Relaxed structures: R-3m Bi2Se3(0001) on Cmcm NaAlF4(010)

5 cells of Bi2Se3(0001) on 4 of NaAlF4(010), with [10-10] along [100]; the film is strained by +0.6% and +0.4% in the plane and −0.4% along its normal. The learned potential PET-MAD placed the film on the substrate, for up to three pairs of terminations. DFT then relaxed up to 6 Å on each side of the interface, with the rest of the substrate held and the rest of the film rigid, and the same atoms of each slab alone.

The interface (24 Al, 30 Bi, 96 F, 24 Na and 45 Se atoms), relaxed in r2SCAN+rVV10:
219
Lattice="-7.2127 0 0 -3.6063 -10.4296 0 0 0 64" pbc="T T F"
F -7.214 -10.393 7.534
F -3.608 -10.393 7.534
F -7.213 -7.847 7.544
F -3.607 -7.847 7.544
Na -9.018 -6.513 7.526
Na -5.412 -6.513 7.526
F -7.214 -5.179 7.534
F -3.608 -5.179 7.534
F -7.214 -2.632 7.544
F -3.607 -2.632 7.544
Na -5.412 -1.298 7.526
Na -1.806 -1.298 7.526
Al -7.213 -9.125 8.749
Al -3.607 -9.125 8.749
Al -7.213 -3.911 8.749
Al -3.607 -3.911 8.749
F -9.017 -9.128 8.843
F -5.41 -9.128 8.843
F -5.41 -3.913 8.843
F -1.804 -3.913 8.843
F -7.213 -5.219 10.047
F -3.607 -5.219 10.047
F -7.213 -0.004 10.047
F -3.607 -0.004 10.047
F -7.215 -7.828 10.055
F -3.609 -7.828 10.055
F -7.215 -2.613 10.055
F -3.609 -2.613 10.055
F -9.016 -6.518 11.257
Al -7.212 -6.519 11.323
F -5.409 -6.518 11.257
Al -3.606 -6.519 11.323
Al -7.212 -1.304 11.323
F -5.409 -1.303 11.257
Al -3.606 -1.304 11.323
F -1.803 -1.303 11.257
F -7.213 -7.764 12.585
F -3.606 -7.764 12.585
F -7.213 -5.274 12.585
F -3.606 -5.274 12.585
F -7.213 -2.549 12.585
F -3.606 -2.549 12.585
F -7.213 -0.059 12.585
F -3.606 -0.059 12.585
Na -9.016 -9.126 12.939
Na -5.41 -9.126 12.939
Na -5.41 -3.911 12.939
Na -1.803 -3.911 12.939
Na -7.213 -6.518 14.553
Na -3.606 -6.518 14.553
Na -7.213 -1.304 14.553
Na -3.606 -1.304 14.553
F -9.016 -10.371 14.907
F -5.41 -10.371 14.907
F -9.016 -7.881 14.907
F -5.41 -7.881 14.907
F -5.41 -5.156 14.907
F -1.803 -5.156 14.907
F -5.41 -2.666 14.907
F -1.803 -2.666 14.907
Al -9.016 -9.126 16.171
F -7.213 -9.126 16.234
Al -5.41 -9.126 16.171
F -3.606 -9.126 16.234
F -7.213 -3.911 16.234
Al -5.41 -3.911 16.171
F -3.606 -3.911 16.234
Al -1.803 -3.911 16.171
F -9.016 -7.822 17.438
F -5.41 -7.822 17.438
F -5.41 -5.215 17.438
F -1.803 -5.215 17.438
F -5.41 -2.607 17.438
F -1.803 -2.607 17.438
F -5.41 0 17.438
F -1.803 0 17.438
F -7.213 -6.518 18.641
F -3.606 -6.518 18.641
F -7.213 -1.304 18.641
F -3.606 -1.304 18.641
Al -9.016 -6.518 18.704
Al -5.41 -6.518 18.704
Al -5.41 -1.304 18.704
Al -1.803 -1.304 18.704
F -9.016 -7.764 19.968
F -5.41 -7.764 19.968
F -9.016 -5.274 19.968
F -5.41 -5.274 19.968
F -5.41 -2.549 19.968
F -1.803 -2.549 19.968
F -5.41 -0.059 19.968
F -1.803 -0.059 19.968
Na -7.213 -9.126 20.322
Na -3.606 -9.126 20.322
Na -7.213 -3.911 20.322
Na -3.606 -3.911 20.322
Na -9.016 -6.518 21.936
Na -5.41 -6.518 21.936
Na -5.41 -1.304 21.936
Na -1.803 -1.304 21.936
F -7.213 -10.371 22.29
F -3.606 -10.371 22.29
F -7.213 -7.881 22.29
F -3.606 -7.881 22.29
F -7.213 -5.156 22.29
F -3.606 -5.156 22.29
F -7.213 -2.666 22.29
F -3.606 -2.666 22.29
F -1.803 -3.911 23.52
F -9.016 -9.124 23.623
Al -7.212 -9.126 23.55
F -5.41 -9.128 23.616
Al -3.607 -9.126 23.55
Al -7.227 -3.911 23.552
Al -3.592 -3.911 23.552
F -5.41 -3.911 23.706
F -7.206 -7.819 24.82
F -3.613 -7.821 24.823
F -7.338 -5.212 24.829
F -3.481 -5.214 24.828
F -7.335 -2.611 24.829
F -3.483 -2.608 24.827
F -3.604 -0.001 24.823
F -0.002 -0.002 24.822
F -5.41 -6.383 25.916
F -5.41 -1.429 25.907
F -9.016 -6.648 26.137
Al -7.195 -6.518 26.124
Al -3.625 -6.518 26.125
Al -7.194 -1.304 26.124
Al -3.626 -1.304 26.125
F -1.804 -1.182 26.144
Na -1.803 -3.905 27.144
Na -5.41 -9.275 27.28
Na -9.017 -8.975 27.276
F -7.064 -7.789 27.321
F -3.755 -7.787 27.325
F -7.226 -5.25 27.332
F -3.594 -5.248 27.331
F -7.216 -2.572 27.332
F -3.604 -2.575 27.331
F -7.065 -0.032 27.32
F -3.754 -0.035 27.324
Na -5.413 -3.917 27.446
Se -5.366 -10.181 30.214
Se -8.972 -8.101 30.215
Se -5.366 -6.006 30.17
Se -1.76 -3.925 30.215
Se -5.367 -1.846 30.171
Bi -7.767 -10.193 31.729
Bi -4.161 -8.087 31.729
Bi -7.742 -6.007 31.712
Bi -4.171 -3.925 31.729
Bi -7.742 -1.843 31.713
Se -10.185 -10.178 33.649
Se -6.579 -8.103 33.648
Se -6.579 -3.926 33.646
Se -2.968 -6.011 33.657
Se -2.968 -1.841 33.657
Bi -5.376 -10.18 35.574
Bi -8.982 -8.095 35.574
Bi -5.376 -6.008 35.574
Bi -1.77 -3.923 35.574
Bi -5.376 -1.837 35.574
Se -7.781 -10.183 37.123
Se -4.175 -8.097 37.123
Se -7.781 -6.011 37.123
Se -4.175 -3.925 37.123
Se -7.781 -1.839 37.123
Se -10.177 -10.175 39.865
Se -6.571 -8.089 39.865
Se -2.964 -6.003 39.865
Se -6.571 -3.917 39.865
Se -2.964 -1.831 39.865
Bi -5.369 -10.174 41.414
Bi -8.975 -8.088 41.414
Bi -5.369 -6.002 41.414
Bi -1.763 -3.916 41.414
Bi -5.369 -1.83 41.414
Se -7.775 -10.179 43.341
Se -4.169 -8.093 43.341
Se -7.775 -6.007 43.341
Se -4.169 -3.921 43.341
Se -7.775 -1.835 43.341
Bi -10.184 -10.18 45.273
Bi -6.578 -8.095 45.273
Bi -2.972 -6.008 45.273
Bi -6.578 -3.923 45.273
Bi -2.972 -1.837 45.273
Se -5.377 -10.183 46.822
Se -8.983 -8.097 46.822
Se -5.377 -6.011 46.822
Se -1.771 -3.925 46.822
Se -5.377 -1.839 46.822
Se -7.773 -10.175 49.564
Se -4.167 -8.089 49.564
Se -7.773 -6.003 49.564
Se -4.167 -3.917 49.564
Se -7.773 -1.831 49.564
Bi -10.178 -10.174 51.113
Bi -6.571 -8.088 51.113
Bi -2.965 -6.002 51.113
Bi -6.571 -3.916 51.113
Bi -2.965 -1.83 51.113
Se -5.368 -10.177 53.022
Se -8.974 -8.091 53.022
Se -5.368 -6.005 53.022
Se -1.762 -3.919 53.022
Se -5.368 -1.833 53.022
Bi -7.777 -10.177 54.952
Bi -4.171 -8.091 54.952
Bi -7.777 -6.005 54.952
Bi -4.171 -3.919 54.952
Bi -7.777 -1.833 54.952
Se -10.18 -10.178 56.481
Se -6.574 -8.093 56.481
Se -2.967 -6.007 56.481
Se -6.574 -3.921 56.481
Se -2.968 -1.835 56.481

The strained slab of R-3m Bi2Se3(0001) alone (30 Bi and 45 Se atoms), relaxed in r2SCAN+rVV10:
75
Lattice="-7.2127 0 0 -3.6063 -10.4296 0 0 0 40.32" pbc="T T F"
Se -5.376 -10.183 7.022
Se -8.982 -8.097 7.022
Se -5.376 -6.011 7.022
Se -1.769 -3.926 7.022
Se -5.376 -1.84 7.022
Bi -7.783 -10.184 8.551
Bi -4.176 -8.098 8.551
Bi -7.783 -6.012 8.551
Bi -4.176 -3.926 8.551
Bi -7.783 -1.84 8.551
Se -10.187 -10.188 10.48
Se -6.581 -8.102 10.48
Se -2.974 -6.016 10.48
Se -6.581 -3.93 10.48
Se -2.974 -1.844 10.48
Bi -5.383 -10.189 12.39
Bi -8.99 -8.103 12.39
Bi -5.383 -6.017 12.39
Bi -1.777 -3.931 12.39
Bi -5.383 -1.845 12.39
Se -7.789 -10.192 13.94
Se -4.182 -8.106 13.94
Se -7.789 -6.02 13.94
Se -4.182 -3.934 13.94
Se -7.789 -1.848 13.94
Se -10.184 -10.183 16.681
Se -6.578 -8.097 16.681
Se -2.972 -6.011 16.681
Se -6.578 -3.925 16.681
Se -2.972 -1.839 16.681
Bi -5.377 -10.182 18.231
Bi -8.983 -8.097 18.231
Bi -5.377 -6.011 18.231
Bi -1.77 -3.925 18.231
Bi -5.377 -1.839 18.231
Se -7.783 -10.187 20.157
Se -4.176 -8.101 20.157
Se -7.783 -6.016 20.157
Se -4.176 -3.929 20.157
Se -7.783 -1.844 20.157
Bi -10.192 -10.189 22.089
Bi -6.585 -8.103 22.089
Bi -2.979 -6.017 22.089
Bi -6.585 -3.931 22.089
Bi -2.979 -1.845 22.089
Se -5.384 -10.192 23.639
Se -8.991 -8.106 23.639
Se -5.384 -6.02 23.639
Se -1.778 -3.934 23.639
Se -5.384 -1.848 23.639
Se -7.78 -10.183 26.38
Se -4.174 -8.097 26.38
Se -7.78 -6.011 26.38
Se -4.174 -3.925 26.38
Se -7.78 -1.839 26.38
Bi -10.185 -10.182 27.93
Bi -6.579 -8.097 27.93
Bi -2.972 -6.011 27.93
Bi -6.579 -3.925 27.93
Bi -2.972 -1.839 27.93
Se -5.375 -10.185 29.839
Se -8.982 -8.099 29.839
Se -5.375 -6.013 29.839
Se -1.769 -3.927 29.839
Se -5.375 -1.841 29.839
Bi -7.785 -10.185 31.769
Bi -4.178 -8.099 31.769
Bi -7.785 -6.013 31.769
Bi -4.178 -3.927 31.769
Bi -7.785 -1.841 31.769
Se -10.188 -10.187 33.297
Se -6.581 -8.101 33.297
Se -2.975 -6.015 33.297
Se -6.581 -3.929 33.297
Se -2.975 -1.843 33.297
